Relaxed structures from a DFT study of these cases:
- an O vacancy with added N near the interface of amorphous Al2O3 on amorphous In3GaZn2O8
- an O vacancy near the interface of amorphous Al2O3 on amorphous In3GaZn2O8

They can include metastable forms and reference structures, such as a clean host or a free molecule. Learned potentials proposed many of the starting structures, and made any amorphous part.

A periodic cell (Al52Ga10In30NO157Zn20, charge +3), relaxed in r2SCAN:
270
Lattice="11 0 0 0 11 0 0 0 26.1985" pbc="T T T"
O 0.34 10.121 0.216
O 7.531 9.471 0.272
In 8.251 3.517 0.352
In 2.54 3.789 0.599
O 5.548 7.145 0.564
Zn 6.866 0.218 0.801
Zn 3.555 0.397 0.775
O 9.268 5.186 0.95
Ga 5.736 5.273 1.015
O 5.99 3.221 1.144
In 3.5 7.496 1.093
In 9.403 9.162 1.091
O 1.358 7.787 1.177
O 3.861 5.24 1.41
In 0.115 6.09 1.399
Zn 0.042 2.534 1.581
O 9.181 2.275 1.713
O 3.29 9.723 1.74
O 3.314 2.091 1.929
Zn 1.353 9.756 1.951
O 1.049 4.058 2.273
O 9.477 7.528 2.422
O 5.834 0.168 2.464
O 0.873 0.876 2.515
Zn 8.49 5.763 2.633
O 8.88 10.555 2.599
O 6.56 5.657 2.72
In 5.349 2.184 2.789
O 3.996 7.316 3.162
Zn 4.121 5.226 3.382
Ga 10.367 0.194 3.454
Ga 2.335 1.589 3.456
Zn 8.884 2.816 3.511
In 4.327 9.526 3.553
O 0.609 6.597 3.65
O 0.281 9.532 3.665
O 7.191 2.026 3.949
O 9.471 4.586 3.994
Ga 10.244 7.819 4.121
O 6.211 8.978 4.135
In 7.294 10.761 4.117
O 4.711 3.571 4.233
O 3.446 0.362 4.328
In 0.669 4.515 4.314
Zn 2.362 7.192 4.267
In 6.452 6.953 4.479
O 10.083 1.585 4.585
O 2.683 5.357 4.81
O 1.788 2.632 4.887
O 8.585 7.221 5.032
O 3.029 8.732 5.275
Zn 1.274 9.57 5.371
In 6.336 2.939 5.609
O 6.887 5.044 5.624
O 8.788 10.276 5.65
O 6.249 0.513 5.915
O 10.897 8.218 5.943
In 8.985 5.135 6.008
Zn 4.251 0.527 6.071
In 3.204 3.902 6.094
O 0.112 4.915 6.334
O 5.387 7.126 6.299
In 9.22 1.171 6.435
Zn 1.284 1.61 6.514
O 4.55 2.392 6.642
O 8.165 3.04 6.759
In 8.893 8.497 6.814
O 1.504 10.694 6.898
Zn 0.432 6.663 7.06
Zn 5.949 5.569 7.244
In 3.937 8.25 7.15
O 10.744 1.776 7.613
O 2.149 2.951 7.723
O 9.399 6.555 7.669
O 4.416 10.296 7.775
O 4.211 4.83 7.933
In 6.518 10.861 7.873
O 1.855 7.84 7.974
O 7.331 8.947 8.15
Ga 1.058 9.578 8.255
O 8.35 0.728 8.356
In 4.039 2.743 8.681
In 7.76 2.847 8.834
O 6.815 4.977 8.945
O 10.287 9.341 8.859
O 5.918 1.747 9.001
In 0.401 3.097 9.02
Zn 8.683 5.642 9.192
O 4.599 7.775 9.203
O 9.463 3.89 9.657
In 4.763 5.6 9.833
Zn 2.237 7.664 9.941
In 6.573 8.168 9.931
O 1.994 9.785 9.905
In 4.109 10.398 9.889
In 9.331 0.127 10.053
O 3.275 1.315 10.069
Ga 10.081 8.15 10.326
O 1.78 3.85 10.398
O 8.457 7.217 10.407
O 10.845 1.459 10.464
O 0.453 7.023 10.646
O 6.196 10.148 10.583
Zn 1.516 0.581 10.709
O 4.62 3.596 10.673
O 7.942 1.681 10.91
Zn 5.992 2.161 10.976
O 3.087 6.373 11.078
Ga 3.001 2.897 11.486
O 5.919 6.596 11.511
O 9.795 9.601 11.52
In 9.344 2.885 11.784
In 1.264 5.395 11.793
Zn 7.839 6.273 12.067
N 3.803 9.567 12.069
O 2.141 1.467 12.365
O 10.873 3.98 12.45
O 7.961 4.452 12.529
Zn 6.288 10.703 12.476
O 5.371 1.386 12.628
O 4.803 9.14 12.611
O 3.058 4.288 12.841
In 4.333 6.041 12.792
O 8.349 7.809 13.239
Ga 9.812 9.029 13.283
O 10.025 1.435 13.376
Ga 0.863 1.397 13.658
O 0.455 8.258 13.707
In 2.324 9.225 13.658
O 0.907 5.614 14.024
O 3.406 7.376 14.012
O 5.555 4.089 14.138
Ga 5.803 2.227 14.173
Al 7.591 4.238 14.237
Al 10.97 4.157 14.184
O 6.402 10.336 14.439
O 7.601 2.464 14.511
O 1.288 10.844 14.528
Zn 3.534 4.06 14.637
In 7.099 8.384 14.724
O 1.011 2.86 14.779
O 9.352 9.898 14.85
O 9.408 4.486 14.943
Al 0.638 7.012 14.976
In 9.077 1.084 15.222
O 7.265 5.704 15.318
O 2.989 9.265 15.667
O 5.16 1.521 15.811
O 10.066 7.209 15.806
Al 3.561 7.536 15.888
O 5.56 7.586 15.909
O 3.956 5.687 15.969
Al 8.938 5.859 15.994
Al 6.078 10.989 16.117
O 1.819 6.845 16.242
Al 9.708 8.931 16.34
Al 1.787 10.442 16.257
O 2.98 3.447 16.381
Al 5.706 5.743 16.376
Al 1.161 2.579 16.598
O 7.712 0.372 16.71
O 10.333 2.036 16.681
O 8.008 8.461 16.667
Al 2.272 5.168 16.769
O 2.003 1.063 16.858
O 0.248 9.644 16.93
Al 4.522 2.744 17.008
O 0.591 4.293 17.021
O 5.722 4.063 17.171
O 5.438 9.792 17.263
Al 9.708 3.484 17.493
O 8.824 5.052 17.528
Al 6.45 8.202 17.51
O 7.986 2.784 17.875
O 6.555 6.327 17.94
O 3.833 7.712 17.857
Al 7.208 4.36 18.143
O 2.556 10.179 18.176
Al 7.827 1.112 18.34
Al 4.078 9.377 18.345
O 4.16 1.9 18.462
O 2.493 5.275 18.497
Al 2.466 1.035 18.735
O 1.366 2.537 18.737
Al 0.8 9.559 18.682
Al 2.698 6.939 18.99
O 6.399 0.497 19.175
O 10.145 3.438 19.249
Al 1.072 4.336 19.163
O 1.289 7.942 19.173
O 6.744 8.491 19.235
O 9.285 0.798 19.317
O 10.117 9.049 19.279
O 0.776 0.18 19.527
Al 10.831 1.789 19.547
O 10.972 5.701 19.476
Al 7.154 6.761 19.691
O 7.455 4.693 19.877
Al 10.618 7.396 19.935
Al 5.004 1.453 20.002
Al 9.374 5.012 20.024
O 8.864 6.78 20.025
O 4.486 9.324 20.129
Al 6.324 9.929 20.332
Al 9.425 10.299 20.279
O 3.279 0.806 20.427
O 3.408 6.754 20.577
O 5.85 2.778 20.949
O 1.81 4.27 20.905
O 5.883 6.343 20.861
O 7.924 10.173 21.085
O 0.409 1.882 21.257
Al 6.058 4.591 21.323
Al 4.803 7.716 21.334
O 5.504 0.305 21.416
Al 0.921 0.17 21.473
O 1.988 9.769 21.526
Al 3.72 10.377 21.534
O 0.091 7.389 21.649
O 9.749 4.657 21.716
Al 2.909 5.465 21.66
O 10.366 10.402 21.74
O 6.153 8.741 21.958
Al 1.339 3.058 22.108
O 4.324 4.534 22.202
Al 6.435 1.623 22.29
Al 1.643 8.138 22.404
O 8.113 2.181 22.642
Al 0.1 5.741 22.584
O 3.601 8.345 22.564
Al 7.529 9.526 22.685
O 7.127 4.789 22.809
O 1.886 6.312 22.808
Al 8.689 3.906 22.906
O 2.736 2.379 22.991
O 0.642 4.048 23.322
O 3.915 10.886 23.336
O 0.97 0.405 23.426
Al 4.106 3.362 23.511
O 8.966 8.878 23.501
Al 10.429 10.005 23.451
O 7.001 0.05 23.59
O 5.546 2.337 23.683
Al 2.595 0.853 23.897
O 0.709 8.797 23.874
O 10.016 5.891 23.983
O 5.004 6.478 23.956
Al 6.525 5.754 24.198
Al 4.12 7.927 24.194
Al 8.438 1.403 24.251
Al 5.363 10.8 24.367
O 9.251 3.363 24.541
Al 9.273 7.37 24.48
O 9.788 0.315 24.583
O 7.553 7.084 24.83
O 5.38 9.091 24.805
Al 10.945 4.042 24.927
O 3.987 3.397 25.288
O 2.803 8.073 25.341
Al 0.456 0.697 25.386
O 6.543 4.593 25.537
O 2.276 0.727 25.582
Al 5.656 2.593 25.591
Al 1.007 8.448 25.639
O 7.411 1.769 25.659
O 5.141 0.763 25.849
O 0.356 2.446 25.825
Al 6.546 8.199 25.806
O 10.249 7.816 25.872
O 1.022 5.029 25.958

A periodic cell (Al52Ga10In30NO157Zn20, charge +4, net moment 1 μB), relaxed in r2SCAN:
270
Lattice="11 0 0 0 11 0 0 0 26.1985" pbc="T T T"
In 8.187 3.522 0.243
O 0.345 10.069 0.223
O 7.533 9.441 0.276
In 2.572 3.732 0.68
O 5.528 7.149 0.662
Zn 6.849 0.167 0.8
Zn 3.543 0.314 0.779
O 5.944 3.147 1.116
Ga 5.721 5.266 1.073
In 3.455 7.441 1.133
In 9.405 9.126 1.116
O 9.306 4.973 1.184
O 1.309 7.725 1.195
O 3.852 5.202 1.457
In 0.157 5.986 1.486
Zn 0.142 2.333 1.662
O 9.239 2.5 1.743
O 3.257 9.656 1.75
O 3.277 2.004 1.929
Zn 1.319 9.73 1.984
O 1.063 3.932 2.32
O 5.835 0.097 2.44
O 9.459 7.434 2.387
O 8.891 10.65 2.511
O 0.849 0.751 2.665
In 5.317 2.118 2.791
O 6.542 5.604 2.769
Zn 8.461 5.708 2.798
O 3.954 7.246 3.199
Ga 2.359 1.51 3.512
Zn 4.112 5.177 3.457
Zn 8.877 2.767 3.605
O 0.591 6.461 3.642
O 0.228 9.381 3.641
In 4.283 9.447 3.57
Ga 10.285 0.014 3.683
O 7.17 1.985 3.91
O 9.473 4.516 4.083
Ga 10.216 7.689 4.108
In 7.263 10.699 4.081
O 4.712 3.513 4.222
O 3.631 0.386 4.286
Zn 2.329 7.1 4.321
O 6.15 8.941 4.258
In 0.673 4.392 4.373
O 10.065 1.56 4.638
In 6.407 6.89 4.565
O 1.805 2.545 4.938
O 2.65 5.267 4.88
O 8.552 7.125 4.992
O 2.933 8.733 5.213
Zn 1.169 9.459 5.404
O 8.988 10.169 5.375
In 6.337 2.917 5.609
O 6.875 5.003 5.691
O 10.878 8.035 5.898
Zn 4.42 0.5 6.036
O 6.538 0.535 6.007
In 8.972 5.015 6.101
In 3.18 3.856 6.225
O 5.112 6.859 6.222
In 9.026 1.033 6.396
O 0.135 4.759 6.4
Zn 1.199 1.559 6.535
O 4.573 2.351 6.636
O 8.17 2.988 6.761
In 8.945 8.406 6.795
O 1.071 10.668 6.87
Zn 0.426 6.529 7.096
In 3.907 8.235 7.075
Zn 5.866 5.471 7.316
O 10.564 2.111 7.443
O 4.378 10.27 7.553
O 9.405 6.428 7.663
O 2.135 2.766 7.777
O 1.812 7.764 7.852
O 7.211 8.722 7.856
In 6.502 10.748 8.003
O 4.197 4.668 8.091
Ga 0.957 9.472 8.246
O 8.441 0.559 8.346
In 4.044 2.515 8.724
O 10.203 9.148 8.784
O 6.006 1.699 8.932
In 7.808 2.781 8.863
O 6.854 4.857 8.931
In 0.441 3.129 9.122
O 4.456 7.958 9.162
Zn 8.697 5.589 9.256
O 9.484 3.838 9.71
Zn 2.295 7.48 9.779
In 6.613 8.092 9.771
O 1.914 9.61 9.833
In 4.066 10.029 9.787
O 3.426 0.992 10.007
O 0.028 1.212 9.982
In 4.872 5.203 10.048
O 6.187 10.133 10.111
In 9.326 0.077 10.155
Ga 10.181 8.062 10.333
O 1.894 3.81 10.402
O 8.529 7.204 10.385
Zn 1.642 0.451 10.601
O 0.541 6.896 10.593
O 4.663 3.249 10.747
Zn 5.967 1.576 10.916
O 8.001 1.654 10.858
O 3.224 6.323 11.029
O 6.047 6.54 11.182
O 9.902 9.543 11.494
Ga 3.03 2.852 11.615
In 9.154 2.982 11.925
In 1.405 5.357 11.859
Zn 7.905 6.404 12.113
N 3.786 9.71 12.072
O 2.078 1.383 12.259
In 4.483 7.351 12.341
O 10.838 3.986 12.4
O 7.92 4.571 12.588
O 5.308 1.257 12.709
O 6.043 8.655 12.808
O 2.915 4.184 12.87
Zn 5.395 10.411 13.007
O 10.002 1.383 13.231
Ga 9.89 9.04 13.283
O 8.606 7.685 13.414
Ga 0.818 1.482 13.565
O 0.573 8.412 13.727
In 2.388 9.49 13.665
O 0.849 5.708 13.988
O 3.348 7.539 13.991
Al 10.925 4.252 14.13
Ga 5.897 2.121 14.217
O 5.674 3.954 14.247
Al 7.522 4.277 14.287
O 7.715 2.459 14.406
Zn 3.824 4.502 14.43
O 1.276 0.007 14.566
In 7.131 8.535 14.642
O 0.898 2.914 14.716
O 6.371 10.518 14.677
O 9.367 9.957 14.819
Al 0.7 7.122 14.942
O 9.405 4.539 14.993
In 9.13 1.103 15.189
O 7.263 5.772 15.351
O 3.026 9.419 15.706
O 10.151 7.295 15.84
O 5.231 1.621 15.914
O 4.023 5.824 15.92
Al 3.606 7.678 15.871
Al 8.954 5.984 15.967
O 5.591 7.734 15.953
O 1.877 6.917 16.211
Al 6.123 0.119 16.311
O 2.985 3.574 16.257
Al 9.735 9.007 16.315
Al 1.789 10.574 16.26
Al 5.748 5.905 16.4
Al 1.185 2.67 16.474
O 10.354 2.092 16.671
Al 2.336 5.228 16.693
O 8.048 8.534 16.651
O 7.807 0.446 16.784
O 2.046 1.19 16.862
Al 4.519 2.922 16.939
O 0.258 9.764 16.929
O 0.613 4.338 17.052
O 5.719 4.228 17.21
Al 9.741 3.589 17.421
O 5.465 9.898 17.4
O 8.873 5.186 17.54
Al 6.505 8.324 17.512
O 8.008 2.918 17.847
O 3.816 7.811 17.85
O 6.601 6.454 17.977
Al 7.237 4.496 18.12
O 2.553 10.304 18.215
Al 7.891 1.258 18.349
O 4.184 2.086 18.429
O 2.502 5.338 18.449
Al 4.054 9.46 18.354
Al 2.529 1.185 18.686
Al 0.799 9.662 18.663
O 1.384 2.584 18.812
Al 2.674 7.006 18.916
Al 1.071 4.377 19.074
O 1.275 8.025 19.144
O 6.439 0.648 19.177
O 10.164 3.519 19.211
O 6.79 8.594 19.267
O 10.101 9.115 19.25
O 9.29 0.911 19.381
O 0.015 5.761 19.538
O 0.736 0.217 19.588
Al 10.852 1.869 19.559
Al 7.181 6.862 19.705
Al 10.619 7.465 19.829
Al 5.045 1.614 19.934
O 7.469 4.796 19.881
Al 9.384 5.045 20.009
O 8.904 6.844 20.082
O 4.491 9.427 20.151
Al 6.345 10.054 20.297
Al 9.439 10.374 20.265
O 3.33 0.955 20.376
O 3.406 6.83 20.506
O 5.864 2.912 20.944
O 1.802 4.289 20.874
O 5.899 6.452 20.893
O 7.935 10.236 21.095
O 0.38 1.917 21.307
Al 6.083 4.704 21.315
Al 4.77 7.817 21.297
O 5.534 0.439 21.404
Al 0.906 0.206 21.47
Al 2.905 5.501 21.524
Al 3.779 10.589 21.462
O 0.133 7.479 21.619
O 2.083 9.876 21.569
O 9.743 4.604 21.702
O 10.398 10.351 21.733
O 6.087 8.836 21.99
Al 1.357 3.093 22.093
O 4.285 4.612 22.194
Al 6.4 1.779 22.266
Al 1.726 8.277 22.443
Al 0.006 5.667 22.581
O 1.726 6.366 22.598
O 3.57 8.197 22.634
O 8.089 2.183 22.746
Al 7.521 9.526 22.651
O 7.12 4.811 22.837
O 2.742 2.404 22.999
Al 8.692 3.929 22.968
O 3.93 10.9 23.294
O 0.669 4.074 23.358
O 8.958 8.882 23.447
Al 10.421 9.988 23.44
O 0.957 0.418 23.451
Al 4.086 3.44 23.526
O 5.535 2.409 23.697
O 6.992 10.968 23.658
O 9.88 5.999 23.839
Al 2.604 0.861 23.888
O 0.718 8.807 23.88
O 4.933 6.343 24.132
Al 8.308 1.175 24.239
Al 6.519 5.756 24.241
Al 4.092 7.821 24.26
Al 5.331 10.706 24.355
Al 9.203 7.421 24.462
O 9.764 0.252 24.585
O 9.304 3.507 24.605
O 7.499 7.126 24.838
O 5.301 9.028 24.86
Al 0.033 3.859 24.987
O 3.955 3.372 25.309
Al 0.472 0.601 25.364
O 2.74 7.96 25.358
O 2.296 0.658 25.567
Al 5.581 2.501 25.605
O 6.588 4.662 25.622
O 7.413 1.716 25.673
Al 0.967 8.392 25.663
O 5.12 0.701 25.819
O 0.336 2.31 25.883
O 10.204 7.797 25.851
Al 6.499 8.185 25.866
O 1.006 4.93 26.009

A periodic cell (Al52Ga10In30NO157Zn20, charge +4, net moment 1 μB), relaxed in r2SCAN:
270
Lattice="11 0 0 0 11 0 0 0 26.1985" pbc="T T T"
In 8.185 3.549 0.195
O 0.351 10.124 0.217
O 7.537 9.445 0.265
In 2.574 3.799 0.602
O 5.565 7.151 0.584
Zn 6.806 0.143 0.81
Zn 3.509 0.393 0.773
Ga 5.737 5.285 1.021
O 5.979 3.186 1.095
O 9.326 5.038 1.105
In 3.519 7.513 1.103
In 9.415 9.18 1.094
O 1.371 7.792 1.194
O 3.872 5.246 1.418
In 0.183 6.077 1.471
Zn 0.143 2.523 1.564
O 9.237 2.613 1.739
O 3.285 9.727 1.748
O 3.304 2.097 1.916
Zn 1.347 9.755 1.953
O 1.079 4.067 2.312
O 9.48 7.514 2.412
O 5.823 0.164 2.477
O 0.867 0.899 2.54
O 8.892 10.696 2.509
O 6.567 5.645 2.721
Zn 8.484 5.78 2.72
In 5.345 2.191 2.773
O 4.019 7.315 3.175
Zn 4.118 5.221 3.397
Ga 10.368 0.19 3.495
Ga 2.347 1.618 3.472
Zn 8.877 2.871 3.599
O 0.251 9.528 3.648
In 4.328 9.543 3.56
O 0.614 6.595 3.66
O 7.195 2.05 3.909
O 9.481 4.622 4.048
Ga 10.23 7.804 4.133
In 7.298 10.785 4.112
O 4.712 3.564 4.215
O 6.213 8.999 4.159
O 3.482 0.4 4.311
Zn 2.375 7.194 4.277
In 0.68 4.513 4.361
In 6.421 6.964 4.492
O 10.071 1.618 4.574
O 2.691 5.364 4.832
O 1.794 2.643 4.91
O 8.565 7.232 5.023
O 3.007 8.764 5.244
Zn 1.242 9.562 5.375
In 6.337 2.953 5.599
O 6.878 5.063 5.626
O 8.843 10.284 5.579
O 6.308 0.571 5.911
O 10.88 8.207 5.932
Zn 4.284 0.571 6.049
In 3.194 3.929 6.149
In 8.977 5.141 6.06
O 5.327 7.111 6.296
In 9.216 1.174 6.435
O 0.119 4.926 6.366
Zn 1.285 1.616 6.538
O 4.56 2.426 6.642
O 8.162 3.055 6.75
In 8.885 8.517 6.815
O 1.418 10.699 6.89
Zn 0.428 6.672 7.081
In 3.916 8.291 7.128
Zn 5.931 5.572 7.249
O 10.719 1.875 7.574
O 2.161 2.933 7.75
O 9.383 6.57 7.673
O 4.406 10.345 7.682
O 1.842 7.851 7.945
In 6.511 10.884 7.878
O 4.203 4.836 7.968
O 7.284 8.944 8.114
O 8.373 0.703 8.343
Ga 1.022 9.575 8.255
In 4.041 2.692 8.699
In 7.789 2.847 8.836
O 10.251 9.321 8.838
O 6.812 4.992 8.939
O 5.953 1.754 8.97
In 0.404 3.105 9.045
Zn 8.68 5.655 9.208
O 4.521 7.978 9.236
O 9.466 3.911 9.666
In 4.086 10.269 9.815
In 4.788 5.533 9.863
Zn 2.248 7.661 9.916
In 6.56 8.185 9.93
O 1.955 9.772 9.892
In 9.341 0.131 10.066
O 3.339 1.22 10.058
Ga 10.083 8.148 10.324
O 10.873 1.448 10.437
O 1.808 3.838 10.405
O 8.446 7.235 10.403
O 0.455 7.009 10.615
O 6.165 10.16 10.592
Zn 1.56 0.599 10.69
O 4.632 3.536 10.676
O 7.962 1.693 10.873
Zn 5.985 2.048 10.955
O 3.1 6.352 11.03
Ga 3.026 2.918 11.527
O 5.917 6.569 11.463
O 9.811 9.6 11.511
In 9.324 2.892 11.807
In 1.262 5.393 11.777
N 3.786 9.478 12.041
Zn 7.847 6.283 12.066
O 2.158 1.489 12.359
O 10.887 3.959 12.438
O 7.969 4.469 12.539
O 4.809 8.974 12.499
Zn 6.174 10.646 12.52
O 5.367 1.377 12.644
O 3.086 4.335 12.848
In 4.308 6.128 12.767
O 8.349 7.822 13.227
Ga 9.818 9.041 13.279
O 10.031 1.418 13.359
Ga 0.867 1.42 13.64
O 0.473 8.292 13.705
In 2.344 9.261 13.684
O 0.885 5.638 13.987
O 3.378 7.398 14.032
Ga 5.826 2.212 14.181
O 5.59 4.071 14.164
Al 7.584 4.241 14.244
Al 10.967 4.172 14.17
O 7.628 2.458 14.496
O 6.365 10.306 14.459
O 1.314 10.875 14.526
Zn 3.6 4.102 14.639
In 7.116 8.377 14.735
O 0.997 2.874 14.774
O 9.349 9.9 14.848
O 9.412 4.49 14.945
Al 0.647 7.027 14.959
In 9.088 1.083 15.22
O 7.273 5.721 15.321
O 2.994 9.278 15.691
O 5.171 1.52 15.819
O 10.072 7.218 15.794
Al 3.559 7.543 15.906
O 5.562 7.595 15.92
O 3.966 5.699 15.971
Al 8.948 5.864 15.994
Al 6.075 10.981 16.125
O 1.816 6.837 16.235
Al 9.712 8.935 16.339
Al 1.789 10.458 16.265
O 2.985 3.454 16.364
Al 5.716 5.754 16.383
Al 1.158 2.585 16.583
O 7.712 0.369 16.709
O 10.335 2.036 16.685
O 8.016 8.464 16.678
Al 2.277 5.164 16.764
O 2.006 1.077 16.862
O 0.25 9.655 16.926
Al 4.524 2.751 17.001
O 0.593 4.29 17.036
O 5.724 4.072 17.175
O 5.44 9.795 17.284
Al 9.707 3.485 17.496
O 8.827 5.055 17.528
Al 6.457 8.209 17.517
O 7.985 2.786 17.875
O 6.562 6.333 17.95
O 3.824 7.715 17.859
Al 7.212 4.363 18.142
O 2.551 10.188 18.182
Al 7.827 1.112 18.333
Al 4.07 9.379 18.344
O 4.159 1.908 18.457
O 2.493 5.273 18.494
Al 2.466 1.045 18.729
Al 0.795 9.559 18.677
O 1.363 2.534 18.752
Al 2.688 6.936 18.982
O 6.401 0.499 19.185
Al 1.068 4.335 19.151
O 1.284 7.944 19.17
O 6.748 8.494 19.244
O 9.278 0.798 19.321
O 10.137 3.438 19.258
O 10.111 9.044 19.272
O 0.768 0.176 19.531
Al 10.826 1.79 19.546
O 10.971 5.697 19.491
Al 7.159 6.764 19.693
O 7.455 4.689 19.882
Al 10.618 7.395 19.936
Al 5.001 1.45 19.986
Al 9.374 5.008 20.045
O 8.864 6.778 20.05
O 4.485 9.327 20.132
Al 6.324 9.932 20.329
Al 9.421 10.295 20.271
O 3.284 0.805 20.421
O 3.408 6.751 20.565
O 5.849 2.781 20.935
O 1.808 4.268 20.899
O 5.884 6.345 20.862
O 7.923 10.164 21.091
O 0.401 1.876 21.264
Al 6.057 4.596 21.303
Al 4.793 7.717 21.315
O 5.506 0.307 21.429
Al 0.914 0.164 21.453
O 1.989 9.772 21.536
Al 3.714 10.379 21.525
Al 2.916 5.457 21.643
O 0.107 7.384 21.647
O 9.736 4.649 21.748
O 10.367 10.391 21.732
O 6.144 8.726 21.957
Al 1.343 3.054 22.098
O 4.328 4.521 22.19
Al 6.406 1.65 22.259
Al 1.654 8.127 22.401
Al 0.128 5.737 22.579
O 3.601 8.327 22.564
O 8.094 2.115 22.702
Al 7.542 9.462 22.664
O 7.116 4.748 22.802
O 1.909 6.305 22.802
Al 8.67 3.845 22.902
O 2.741 2.361 22.976
O 0.672 4.044 23.324
O 3.894 10.865 23.335
O 0.948 0.393 23.443
Al 10.451 9.984 23.435
Al 4.103 3.353 23.499
O 8.99 8.853 23.476
O 6.997 10.948 23.631
O 5.538 2.306 23.688
Al 2.579 0.847 23.891
O 0.718 8.778 23.883
O 10.144 5.943 24.029
O 5 6.443 23.97
Al 8.307 1.158 24.231
Al 6.538 5.754 24.169
Al 4.102 7.882 24.19
Al 5.331 10.733 24.355
Al 9.311 7.378 24.474
O 9.764 0.255 24.586
O 9.244 3.535 24.555
O 7.58 7.076 24.803
O 5.36 9.042 24.81
Al 10.947 4.104 24.912
O 3.989 3.375 25.279
Al 0.432 0.701 25.361
O 2.8 8.046 25.351
O 2.257 0.771 25.579
Al 5.605 2.503 25.59
O 6.555 4.659 25.556
Al 1.008 8.432 25.647
O 7.415 1.713 25.664
O 5.121 0.703 25.841
O 0.276 2.441 25.815
Al 6.555 8.172 25.79
O 10.242 7.814 25.904
O 1.034 5.019 26.002
